Relaxed structures from a DFT study of interstitial H near the interface of Al2O3 on GaN(0001)

They can include metastable forms and reference structures, such as a clean host or a free molecule. Learned potentials proposed many of the starting structures, and made any amorphous part.

A periodic cell (Al52Ga75H5N75O79, charge +1), relaxed in r2SCAN:
286
Lattice="11.4785 0 0 -0.4415 11.47 0 -0.3313 -0.3754 23.6772" pbc="T T T"
N 7.859 5.5 0.041
N 0.799 10.093 0.032
N 8.736 2.456 0.113
N 2.532 4.001 0.062
N 10.95 4.782 0.117
N 6.568 0.147 0.167
N 0.348 1.686 0.193
N 4.75 6.258 0.181
N 1.685 7.06 0.249
N 6.96 8.56 0.162
N 3.908 9.367 0.186
N 10.043 7.836 0.3
N 9.151 10.898 0.284
Ga 2.17 2.2 0.696
Ga 7.371 3.745 0.689
Ga 2.55 10.623 0.734
Ga 10.48 3.008 0.771
Ga 4.302 4.463 0.76
Ga 1.223 5.239 0.794
Ga 9.578 6.005 0.807
Ga 6.559 6.751 0.783
Ga 3.48 7.571 0.823
Ga 0.344 8.357 0.833
Ga 5.66 9.813 0.85
Ga 10.969 11.336 0.799
Ga 8.314 0.74 0.874
Ga 8.686 9.088 0.895
H 5.215 1.419 1.941
N 2.127 2.194 2.668
N 10.503 2.969 2.721
N 7.399 3.726 2.685
N 4.315 4.482 2.72
N 1.235 5.256 2.737
N 6.535 6.783 2.74
N 2.548 10.629 2.702
N 10.961 11.373 2.741
N 8.292 0.689 2.793
N 9.618 6.013 2.755
N 3.44 7.566 2.758
N 0.359 8.327 2.766
N 8.726 9.092 2.815
N 5.654 9.855 2.778
N 5.205 1.427 2.951
Ga 3.375 0.914 3.42
Ga 0.354 1.697 3.364
Ga 8.733 2.485 3.393
Ga 5.664 3.276 3.411
Ga 2.552 3.974 3.373
Ga 10.948 4.748 3.392
Ga 7.852 5.503 3.375
Ga 4.764 6.278 3.369
Ga 1.675 7.039 3.398
Ga 10.064 7.801 3.398
Ga 6.965 8.557 3.422
Ga 3.87 9.356 3.389
Ga 0.798 10.104 3.406
Ga 9.195 10.879 3.414
Ga 6.572 0.127 3.467
N 3.417 0.928 5.349
N 0.351 1.69 5.319
N 8.741 2.465 5.342
N 5.651 3.23 5.343
N 2.544 3.977 5.327
N 10.946 4.744 5.342
N 7.853 5.51 5.322
N 4.761 6.286 5.318
N 1.666 7.037 5.342
N 10.065 7.804 5.344
N 3.871 9.355 5.334
N 0.789 10.1 5.346
N 6.534 0.167 5.381
N 6.969 8.582 5.359
N 9.189 10.878 5.356
Ga -0.082 -0.09 6.002
Ga 8.306 0.677 6.005
Ga 5.191 1.443 5.983
Ga 2.098 2.202 6.003
Ga 10.513 2.96 5.99
Ga 7.419 3.738 5.989
Ga 4.313 4.503 5.956
Ga 1.226 5.257 5.996
Ga 9.616 6.02 5.978
Ga 6.534 6.789 5.967
Ga 3.432 7.562 5.962
Ga 0.347 8.315 5.996
Ga 8.749 9.086 5.99
Ga 5.637 9.852 6
Ga 2.542 10.614 6.004
N 8.297 0.665 7.946
N 5.176 1.446 7.918
N 10.519 2.948 7.946
N 7.417 3.735 7.93
N 4.316 4.509 7.89
N 9.608 6.016 7.923
N 6.544 6.81 7.906
N 3.427 7.569 7.905
N 0.348 8.307 7.945
N 8.765 9.087 7.935
N 5.632 9.876 7.936
N 2.532 10.619 7.941
N -0.074 -0.103 7.952
N 2.095 2.196 7.953
N 1.217 5.256 7.961
Ga 5.635 3.229 8.528
Ga 4.77 6.301 8.502
Ga 6.981 8.61 8.538
Ga 6.512 0.201 8.586
Ga 3.424 0.923 8.596
Ga 0.343 1.661 8.635
Ga 8.743 2.448 8.567
Ga 2.571 3.978 8.552
Ga 10.906 4.744 8.587
Ga 7.845 5.527 8.576
Ga 1.678 7.052 8.584
Ga 10.067 7.783 8.594
Ga 3.862 9.355 8.559
Ga 0.786 10.076 8.626
Ga 9.198 10.873 8.599
N 4.782 6.323 10.42
N 6.479 0.259 10.534
N 3.398 0.915 10.546
N 8.744 2.45 10.5
N 5.628 3.246 10.455
N 2.603 3.974 10.505
N 7.813 5.531 10.534
N 10.067 7.75 10.543
N 6.988 8.666 10.466
N 3.853 9.371 10.491
N 9.216 10.884 10.541
N 0.336 1.627 10.62
N 10.878 4.74 10.559
N 1.7 7.026 10.564
N 0.795 10.014 10.585
Ga 1.226 5.213 11.006
Ga 7.394 3.716 11.059
Ga 4.377 4.561 11.072
Ga 6.509 6.868 11.088
Ga 3.49 7.587 11.098
Ga 8.774 9.107 11.105
Ga 5.629 9.925 11.077
Ga 8.28 0.667 11.2
Ga 5.124 1.525 11.199
Ga 2.115 2.205 11.171
Ga 10.481 2.926 11.152
Ga 2.533 10.599 11.213
Ga 9.539 6.019 11.279
Ga 0.337 8.23 11.255
Ga -0.512 11.266 11.313
H 8.321 0.605 12.733
O 1.117 5.017 12.836
O 7.321 3.345 12.88
O 4.816 4.805 12.903
O 6.582 7.387 12.851
O 3.894 7.521 12.897
O 9.077 8.964 12.933
O 5.325 10.018 12.886
O 4.694 1.997 12.984
O 1.839 2.423 12.998
O 10.421 3.001 13.091
O 9.042 6.133 13.135
O -0.249 10.708 13.11
O 2.549 10.809 13.088
O 0.224 7.84 13.152
Al 5.623 3.34 13.749
Al 8.143 7.673 13.672
Al 0.562 3.56 13.776
Al 5.299 8.409 13.81
Al 8.752 2.908 13.887
Al 4.059 6.074 13.911
Al 0.86 6.377 13.926
Al 4.146 10.915 13.959
Al 10.574 9.196 14.077
Al 1.141 11.096 14.32
Al 2.958 2.362 14.396
O 2.453 6.191 14.74
O 8.684 1.342 14.761
O -0.258 5.259 14.849
Al 9.372 5.744 14.901
O 6.966 8.638 14.855
O 5.582 0.484 14.989
O 4.144 3.631 14.97
O 4.262 9.441 14.981
O 5.079 6.867 15.088
O 9.64 7.634 15.101
O 3.121 0.712 15.167
O 0.469 0.751 15.222
O 6.666 2.991 15.228
O 8.98 4.04 15.174
O 0.711 9.561 15.224
O 9.454 10.265 15.228
O 1.445 3.114 15.301
Al 10.186 0.521 15.38
Al 7.055 1.192 15.585
O 7.553 5.974 15.664
Al 7.964 9.663 15.932
Al 6.506 7.341 16.131
Al 7.468 4.249 16.267
Al 4.534 0.856 16.472
Al 2.485 6.526 16.469
Al 0.68 2.041 16.6
Al -0.098 5.178 16.644
O 7.264 11.109 16.565
Al 4.332 3.978 16.694
Al 4.102 9.193 16.666
O 10.362 1.566 16.798
O 0.771 6.69 16.807
O 2.665 8.221 16.855
Al 0.956 8.921 16.858
O 9.767 5.854 16.982
Al 9.589 7.63 17.003
O 7.959 8.303 17.09
O 6.162 1.463 17.201
O 3.821 2.374 17.238
O 5.91 4.561 17.326
O 3.192 5.21 17.404
O 5.354 8.094 17.365
O 10.734 8.9 17.43
O 0.147 3.668 17.492
O 3.998 10.785 17.466
O 8.5 3.85 17.765
Al 9.515 2.464 18.015
Al 7.135 0.371 18.073
O 1.546 1.424 18.108
O 1.535 9.809 18.435
O 8.49 1.188 18.749
Al 9.058 5.386 18.697
Al 3.215 2.299 18.882
O 9.673 7.237 19.033
Al 1.505 -0.056 19.123
Al 5.885 4.68 19.134
Al 5.069 7.702 19.065
Al 10.251 9.307 19.098
O -0.655 11.04 19.221
Al 4.095 10.664 19.347
O 5.905 10.816 19.267
Al 0.309 3.504 19.362
O 2.142 3.681 19.384
Al 2.921 5.333 19.362
O 4.636 6.034 19.392
O 1.646 6.646 19.444
O 3.744 8.833 19.447
O 8.677 10.135 19.404
O 10.563 2.226 19.457
O 10.691 4.975 19.465
O 3.371 0.599 19.59
O 4.807 3.3 19.61
Al 1.931 8.453 19.642
Al 9.864 0.52 19.672
O 7.519 5.226 19.693
Al -0.222 6.685 19.842
Al 7.102 9.701 19.882
O 6.488 8.11 19.959
O 0.095 8.521 20.089
O 1.524 -0.298 21.076
O 0.525 3.624 21.306
O 3.048 5.149 21.298
O 3.962 10.647 21.328
O 9.321 0.649 21.408
O 6.686 2.052 21.366
Al 5.228 2.998 21.403
Al 3.091 0.452 21.548
O 3.426 2.288 21.536
O 5.797 4.787 21.52
O 2.031 8.654 21.468
O 8.936 3.853 21.574
Al 7.591 5.145 21.64
O 10.773 6.322 21.576
O 8.009 6.929 21.735
O 7.218 9.781 21.658
Al 2.231 3.65 21.837
O 4.821 7.646 21.756
O 10.015 9.267 21.759
Al 0.456 9.58 21.755
Al 8.322 2.134 21.9
Al 10.593 4.515 21.908
Al 6.621 8.077 21.899
Al 4.471 5.904 21.999
Al 3.656 9.011 22.001
Al 8.762 10.49 22.138
Al 9.617 7.531 22.153
H -0.01 1.294 22.849
H 1.352 6.713 22.906
H 6.005 11.035 22.86
N 3.071 0.5 23.563
Ga 4.874 1.096 23.644
N 5.277 2.903 23.628

A periodic cell (Al52Ga75H5N75O79, charge +1), relaxed in r2SCAN:
286
Lattice="11.4785 0 0 -0.4415 11.47 0 -0.3313 -0.3754 23.6772" pbc="T T T"
N 8.781 2.434 0.04
N 0.782 10.078 0.034
N 2.507 4.005 0.091
N 10.948 4.786 0.126
N 6.961 8.537 0.147
N 6.536 0.178 0.233
N 0.326 1.685 0.198
N 4.738 6.262 0.168
N 3.903 9.368 0.19
N 1.68 7.06 0.255
N 10.029 7.812 0.289
N 9.149 10.884 0.279
Ga 5.13 1.459 0.678
Ga 2.147 2.191 0.713
Ga 2.531 10.618 0.746
Ga 8.302 0.733 0.844
Ga 10.477 3.014 0.781
Ga 4.282 4.482 0.766
Ga 1.215 5.248 0.816
Ga 9.556 5.979 0.799
Ga 6.546 6.725 0.766
Ga 3.476 7.578 0.824
Ga 0.33 8.348 0.835
Ga 5.669 9.819 0.83
Ga 10.962 11.33 0.801
Ga 8.679 9.074 0.886
H 7.527 3.801 1.935
N 5.186 1.446 2.662
N 2.115 2.202 2.679
N 10.502 2.971 2.729
N 4.308 4.489 2.72
N 6.536 6.779 2.729
N 2.539 10.621 2.708
N 10.953 11.373 2.741
N 8.293 0.7 2.772
N 1.223 5.264 2.752
N 9.604 6.011 2.752
N 3.44 7.561 2.758
N 0.354 8.329 2.767
N 8.722 9.088 2.806
N 5.65 9.858 2.762
N 7.421 3.736 2.94
Ga 6.512 0.187 3.375
Ga 3.429 0.93 3.353
Ga 0.362 1.692 3.37
Ga 5.593 3.201 3.383
Ga 2.541 3.977 3.375
Ga 10.94 4.75 3.405
Ga 4.764 6.275 3.372
Ga 1.674 7.046 3.404
Ga 10.063 7.805 3.395
Ga 6.954 8.573 3.411
Ga 3.869 9.358 3.379
Ga 0.795 10.11 3.409
Ga 9.182 10.877 3.404
Ga 8.784 2.436 3.458
Ga 7.859 5.57 3.453
N 6.522 0.183 5.321
N 3.428 0.933 5.307
N 0.35 1.69 5.324
N 5.64 3.22 5.322
N 2.541 3.981 5.327
N 4.763 6.288 5.32
N 1.665 7.04 5.346
N 10.065 7.803 5.342
N 3.868 9.355 5.325
N 0.785 10.104 5.348
N 9.185 10.877 5.348
N 8.753 2.457 5.381
N 10.941 4.746 5.353
N 7.854 5.529 5.371
N 6.966 8.586 5.35
Ga 4.312 4.501 5.949
Ga 11.392 -0.088 6.003
Ga 8.29 0.665 5.994
Ga 5.186 1.439 5.971
Ga 2.108 2.197 5.986
Ga 10.524 2.96 6.014
Ga 7.409 3.734 5.982
Ga 1.227 5.259 6.001
Ga 9.624 6.028 6.001
Ga 6.524 6.804 5.983
Ga 3.432 7.566 5.961
Ga 0.347 8.32 5.997
Ga 8.748 9.087 5.983
Ga 5.634 9.869 5.968
Ga 2.545 10.626 5.983
N 8.293 0.661 7.935
N 5.177 1.445 7.909
N 2.099 2.195 7.942
N 7.416 3.735 7.921
N 4.314 4.509 7.885
N 9.613 6.019 7.939
N 6.539 6.814 7.915
N 3.426 7.571 7.905
N 0.348 8.31 7.946
N 8.767 9.087 7.929
N 5.633 9.88 7.912
N 2.534 10.626 7.928
N -0.073 -0.099 7.955
N 10.525 2.948 7.963
N 1.219 5.256 7.967
Ga 5.634 3.23 8.52
Ga 4.765 6.299 8.504
Ga 6.98 8.617 8.528
Ga 3.864 9.361 8.548
Ga 6.512 0.198 8.573
Ga 3.423 0.927 8.595
Ga 0.355 1.663 8.644
Ga 8.74 2.446 8.558
Ga 2.572 3.973 8.555
Ga 10.91 4.746 8.599
Ga 7.844 5.526 8.572
Ga 1.678 7.054 8.584
Ga 10.069 7.788 8.599
Ga 0.792 10.08 8.62
Ga 9.197 10.874 8.592
N 5.632 3.251 10.441
N 4.779 6.319 10.42
N 6.489 0.247 10.517
N 3.399 0.923 10.547
N 8.742 2.449 10.491
N 2.601 3.97 10.513
N 7.815 5.53 10.528
N 10.071 7.753 10.548
N 6.991 8.663 10.456
N 3.854 9.373 10.486
N 9.218 10.885 10.535
N 0.349 1.632 10.636
N 10.878 4.741 10.567
N 1.698 7.027 10.565
N 0.803 10.018 10.583
Ga 1.228 5.214 11.009
Ga 10.478 2.925 11.148
Ga 7.394 3.717 11.057
Ga 4.377 4.555 11.074
Ga 6.51 6.865 11.075
Ga 3.488 7.585 11.094
Ga 8.774 9.109 11.098
Ga 5.635 9.918 11.065
Ga 8.281 0.666 11.19
Ga 5.147 1.518 11.178
Ga 2.125 2.21 11.216
Ga 2.539 10.61 11.212
Ga 9.536 6.018 11.277
Ga 0.341 8.237 11.256
Ga -0.51 11.27 11.304
H 8.319 0.616 12.724
O 1.11 5.027 12.84
O 6.58 7.379 12.839
O 7.319 3.366 12.881
O 4.777 4.781 12.914
O 3.875 7.502 12.895
O 9.073 8.964 12.926
O 5.341 9.987 12.88
O 4.789 1.936 12.951
O 1.829 2.451 13.058
O 10.397 3.001 13.084
O 9.03 6.13 13.131
O -0.25 10.713 13.099
O 2.559 10.843 13.096
O 0.226 7.859 13.165
Al 5.602 3.312 13.737
Al 8.138 7.671 13.66
Al 0.506 3.592 13.793
Al 5.291 8.373 13.805
Al 8.734 2.896 13.881
Al 4.021 6.058 13.921
Al 0.838 6.381 13.931
Al 4.173 10.883 13.929
Al 10.57 9.204 14.065
Al 1.132 11.151 14.303
Al 2.834 2.408 14.537
O 8.654 1.335 14.769
O -0.294 5.237 14.82
O 2.419 6.2 14.766
Al 9.338 5.731 14.9
O 6.961 8.616 14.856
O 5.528 0.461 15.009
O 4.104 3.614 14.983
O 4.243 9.413 14.968
O 5.076 6.849 15.068
O 9.652 7.618 15.096
O 0.402 0.792 15.176
O 3.025 0.755 15.233
O 6.636 2.977 15.228
O 8.979 4.01 15.184
O 0.719 9.642 15.233
O 9.439 10.233 15.222
Al 10.133 0.487 15.38
O 1.342 3.156 15.379
Al 7.014 1.177 15.585
O 7.531 5.938 15.646
Al 7.952 9.636 15.943
Al 6.498 7.311 16.121
Al 7.461 4.219 16.276
Al 4.493 0.834 16.488
Al 2.412 6.481 16.512
Al 0.608 1.958 16.633
Al -0.166 5.034 16.618
O 7.254 11.093 16.562
Al 4.341 3.966 16.706
Al 4.064 9.149 16.654
O 10.32 1.371 16.89
O 0.753 6.438 16.945
O 2.576 8.209 16.852
Al 0.987 9.125 16.886
O 9.731 5.824 16.955
Al 9.627 7.61 16.991
O 7.974 8.266 17.082
O 6.136 1.439 17.203
O 3.808 2.37 17.258
O 5.916 4.529 17.349
O 5.327 8.057 17.348
O 3.237 5.211 17.414
O 10.785 8.884 17.424
O -0.079 3.517 17.507
O 3.975 10.748 17.454
O 8.495 3.819 17.77
Al 9.567 2.468 18.021
Al 7.139 0.371 18.071
O 1.516 1.408 18.134
O 1.567 9.863 18.474
Al 9.068 5.371 18.666
O 8.461 1.215 18.788
Al 3.207 2.291 18.907
O 9.699 7.234 19.003
Al 5.063 7.68 19.057
Al 10.26 9.276 19.099
Al 1.524 -0.032 19.212
Al 5.875 4.651 19.155
O 2.109 3.688 19.318
O 8.672 10.12 19.328
Al 4.081 10.655 19.346
O 5.9 10.816 19.265
O -0.631 11 19.275
Al 0.288 3.472 19.39
O 10.706 4.969 19.439
Al 2.915 5.321 19.354
O 4.637 6.013 19.413
O 3.746 8.819 19.431
O 10.547 2.188 19.523
O 1.681 6.648 19.474
Al 9.859 0.469 19.622
O 3.382 0.599 19.593
O 4.814 3.256 19.647
O 7.522 5.224 19.665
Al 1.944 8.451 19.65
Al -0.188 6.672 19.801
O 6.487 8.096 19.936
Al 7.105 9.687 19.853
O 0.116 8.508 20.075
O 1.558 -0.28 21.135
O 0.53 3.628 21.311
O 3.05 5.112 21.297
O 3.972 10.639 21.331
O 9.338 0.597 21.368
O 3.359 2.285 21.52
O 6.793 2.344 21.546
Al 5.14 2.988 21.46
O 9.003 3.892 21.533
O 5.79 4.807 21.512
Al 7.609 5.17 21.54
O 2.037 8.659 21.473
O 10.801 6.333 21.555
O 7.234 9.764 21.628
Al 3.14 0.455 21.673
O 8.025 6.935 21.7
O 4.82 7.653 21.746
O 10.021 9.256 21.735
Al 8.498 2.137 21.794
Al 0.467 9.584 21.76
Al 2.214 3.644 21.883
Al 10.631 4.551 21.924
Al 6.623 8.074 21.883
Al 4.458 5.915 21.981
Al 3.659 9.017 22.012
Al 9.632 7.525 22.139
Al 8.763 10.463 22.139
H 6.236 -0.246 22.889
H -0.016 1.29 22.853
H 1.345 6.712 22.912
N 3.07 0.505 23.649
N 5.138 2.841 23.596
Ga 6.956 3.273 23.602
N 7.515 5.095 23.656

A periodic cell (Al52Ga75H5N75O79, charge -1), relaxed in r2SCAN:
286
Lattice="11.4785 0 0 -0.4415 11.47 0 -0.3313 -0.3754 23.6772" pbc="T T T"
N 2.483 4.072 0.005
N 7.873 5.518 0.036
N 0.785 10.09 0.034
N 8.768 2.46 0.106
N 10.948 4.796 0.134
N 0.393 1.708 0.23
N 4.75 6.236 0.191
N 6.961 8.562 0.159
N 3.914 9.347 0.198
N 6.517 0.204 0.265
N 1.684 7.088 0.264
N 10.047 7.841 0.297
N 9.161 10.903 0.293
Ga 5.083 1.557 0.698
Ga 2.286 2.235 0.74
Ga 7.376 3.747 0.651
Ga 2.548 10.619 0.725
Ga 10.507 3.003 0.776
Ga 4.294 4.374 0.76
Ga 1.226 5.262 0.788
Ga 9.578 6.013 0.809
Ga 6.548 6.748 0.778
Ga 3.495 7.556 0.83
Ga 0.342 8.372 0.84
Ga 5.669 9.851 0.834
Ga 10.983 11.366 0.802
Ga 8.288 0.743 0.854
Ga 8.685 9.095 0.889
H 3.865 2.68 1.369
N 5.225 1.41 2.73
N 2.067 2.195 2.747
N 10.494 2.977 2.733
N 7.393 3.731 2.666
N 1.234 5.267 2.742
N 6.54 6.791 2.741
N 2.546 10.632 2.704
N 8.301 0.691 2.787
N 4.319 4.526 2.756
N 9.616 6.018 2.761
N 3.442 7.573 2.769
N 0.358 8.336 2.777
N 8.728 9.092 2.814
N 5.659 9.85 2.775
N 10.954 11.372 2.75
Ga 3.438 0.952 3.348
Ga 5.633 3.212 3.335
Ga 6.529 0.174 3.391
Ga 0.335 1.696 3.383
Ga 8.721 2.489 3.368
Ga 2.557 3.972 3.364
Ga 10.95 4.75 3.384
Ga 7.841 5.495 3.358
Ga 4.77 6.287 3.372
Ga 1.679 7.044 3.392
Ga 10.064 7.806 3.392
Ga 6.963 8.566 3.408
Ga 3.872 9.369 3.369
Ga 0.805 10.121 3.401
Ga 9.187 10.884 3.399
N 6.532 0.172 5.346
N 3.426 0.934 5.321
N 0.336 1.688 5.347
N 8.739 2.47 5.334
N 5.648 3.225 5.309
N 2.541 3.986 5.336
N 10.946 4.748 5.346
N 7.852 5.513 5.318
N 4.765 6.298 5.333
N 1.667 7.042 5.348
N 10.066 7.806 5.347
N 3.87 9.359 5.33
N 6.973 8.584 5.357
N 0.789 10.105 5.352
N 9.189 10.877 5.354
Ga 5.192 1.444 5.947
Ga 4.318 4.501 5.926
Ga 11.393 -0.089 6.001
Ga 8.297 0.679 5.97
Ga 2.103 2.2 5.972
Ga 10.505 2.963 5.986
Ga 7.407 3.735 5.957
Ga 1.228 5.26 5.99
Ga 9.614 6.021 5.965
Ga 6.537 6.793 5.956
Ga 3.435 7.57 5.955
Ga 0.349 8.32 5.986
Ga 8.749 9.09 5.977
Ga 5.639 9.864 5.966
Ga 2.549 10.63 5.978
N 8.299 0.667 7.926
N 5.178 1.448 7.901
N 2.097 2.197 7.942
N 7.417 3.737 7.912
N 4.316 4.51 7.877
N 9.61 6.018 7.92
N 6.546 6.811 7.905
N 3.428 7.572 7.909
N 0.35 8.31 7.945
N 8.768 9.088 7.931
N 5.635 9.876 7.917
N 2.535 10.625 7.931
N -0.071 -0.101 7.959
N 10.518 2.951 7.951
N 1.218 5.259 7.967
Ga 8.739 2.449 8.548
Ga 5.635 3.231 8.505
Ga 2.574 3.976 8.54
Ga 4.771 6.298 8.49
Ga 6.981 8.613 8.519
Ga 3.865 9.362 8.543
Ga 6.514 0.201 8.555
Ga 3.425 0.929 8.581
Ga 0.35 1.666 8.628
Ga 10.906 4.747 8.581
Ga 7.846 5.525 8.561
Ga 1.679 7.054 8.577
Ga 10.069 7.785 8.586
Ga 0.794 10.079 8.616
Ga 9.197 10.876 8.583
N 5.631 3.252 10.436
N 4.784 6.319 10.416
N 6.488 0.25 10.505
N 3.401 0.922 10.54
N 8.74 2.45 10.488
N 2.602 3.974 10.505
N 7.817 5.531 10.525
N 10.072 7.75 10.542
N 6.991 8.665 10.453
N 3.856 9.375 10.485
N 9.219 10.884 10.531
N 0.345 1.632 10.628
N 10.877 4.741 10.558
N 1.7 7.027 10.564
N 0.805 10.015 10.582
Ga 1.226 5.213 11.002
Ga 10.476 2.925 11.144
Ga 7.392 3.717 11.051
Ga 4.377 4.555 11.07
Ga 6.514 6.868 11.072
Ga 3.492 7.587 11.085
Ga 8.776 9.107 11.093
Ga 5.635 9.924 11.062
Ga 8.28 0.665 11.18
Ga 5.146 1.519 11.169
Ga 2.124 2.21 11.196
Ga 2.54 10.61 11.21
Ga 9.538 6.017 11.277
Ga 0.342 8.234 11.255
Ga -0.508 11.268 11.299
H 8.308 0.601 12.713
O 1.1 5.026 12.834
O 6.588 7.384 12.837
O 4.785 1.935 12.947
O 7.312 3.368 12.875
O 4.767 4.775 12.92
O 3.89 7.518 12.887
O 9.078 8.961 12.922
O 5.341 10.008 12.878
O 1.84 2.45 13.033
O 10.395 3 13.083
O 9.039 6.129 13.136
O -0.246 10.703 13.093
O 2.558 10.835 13.094
O 0.227 7.849 13.162
Al 5.602 3.305 13.75
Al 8.147 7.67 13.665
Al 0.514 3.585 13.788
Al 5.303 8.394 13.806
Al 8.723 2.905 13.886
Al 4.037 6.077 13.911
Al 0.84 6.375 13.938
Al 4.168 10.905 13.942
Al 10.572 9.2 14.073
Al 1.132 11.134 14.309
Al 2.852 2.393 14.512
O 8.646 1.328 14.739
O 2.437 6.193 14.746
O -0.283 5.23 14.829
O 6.969 8.626 14.849
Al 9.347 5.736 14.918
O 5.53 0.482 15.016
O 4.128 3.576 15.006
O 4.261 9.429 14.971
O 5.085 6.863 15.061
O 9.648 7.629 15.097
O 3.046 0.743 15.219
O 0.417 0.784 15.163
O 6.657 2.979 15.224
O 8.972 4.021 15.18
O 0.709 9.616 15.227
O 9.441 10.253 15.213
O 1.372 3.14 15.341
Al 10.144 0.511 15.357
Al 7.022 1.177 15.592
O 7.53 5.947 15.65
Al 7.961 9.646 15.94
Al 6.505 7.325 16.125
Al 7.457 4.227 16.288
Al 4.493 0.852 16.513
Al 2.436 6.505 16.49
Al 0.63 1.984 16.624
Al -0.142 5.094 16.637
O 7.248 11.096 16.553
Al 4.338 3.957 16.736
Al 4.082 9.17 16.662
O 10.316 1.487 16.806
O 0.746 6.557 16.85
O 2.607 8.223 16.823
O 9.736 5.835 16.947
Al 0.974 9.066 16.881
Al 9.619 7.619 17.02
O 7.97 8.275 17.075
O 6.151 1.449 17.209
O 3.813 2.37 17.317
O 5.341 8.069 17.344
O 5.921 4.526 17.366
O 3.213 5.215 17.396
O 10.758 8.913 17.426
O 0.037 3.58 17.493
O 3.985 10.76 17.458
O 8.507 3.829 17.765
Al 9.543 2.458 18.021
Al 7.142 0.365 18.078
O 1.477 1.368 18.085
O 1.551 9.841 18.457
O 8.498 1.179 18.744
Al 9.069 5.371 18.688
Al 3.366 2.34 19.038
O 9.696 7.235 18.99
Al 5.076 7.685 19.059
Al 10.262 9.306 19.114
Al 1.526 -0.027 19.177
Al 5.908 4.66 19.207
O 5.905 10.796 19.249
O 8.672 10.121 19.347
O -0.64 11.02 19.287
Al 0.317 3.479 19.368
O 2.154 3.678 19.35
O 10.72 4.981 19.406
Al 2.931 5.336 19.368
O 4.652 6.018 19.376
O 1.667 6.649 19.436
O 3.74 8.806 19.399
Al 4.091 10.645 19.362
O 10.56 2.209 19.48
O 3.398 0.597 19.58
Al 9.865 0.506 19.676
O 4.851 3.278 19.676
O 7.554 5.231 19.692
Al 1.94 8.451 19.65
Al -0.2 6.675 19.816
O 6.492 8.105 19.944
Al 7.11 9.697 19.881
O 0.11 8.506 20.076
O 1.576 -0.295 21.095
O 6.777 2.091 21.281
O 0.524 3.642 21.274
O 3.06 5.155 21.273
O 3.983 10.6 21.295
O 9.339 0.632 21.407
O 3.401 2.288 21.5
O 5.824 4.804 21.499
O 2.04 8.647 21.47
Al 5.289 2.942 21.565
O 8.973 3.872 21.575
O 10.776 6.319 21.551
O 7.243 9.767 21.646
Al 3.16 0.441 21.657
Al 7.615 5.151 21.652
O 8.025 6.939 21.723
O 4.827 7.634 21.745
O 10.023 9.27 21.736
Al 2.23 3.66 21.829
Al 0.476 9.599 21.766
Al 8.369 2.14 21.897
Al 10.614 4.523 21.937
Al 6.627 8.076 21.902
Al 4.481 5.886 22.016
Al 3.664 8.999 22.024
Al 9.632 7.535 22.15
Al 8.768 10.488 22.155
H 6.207 -0.189 22.92
H 0.064 1.317 22.885
H 1.36 6.738 22.921
N 3.083 0.439 23.568
N 5.337 2.89 23.559
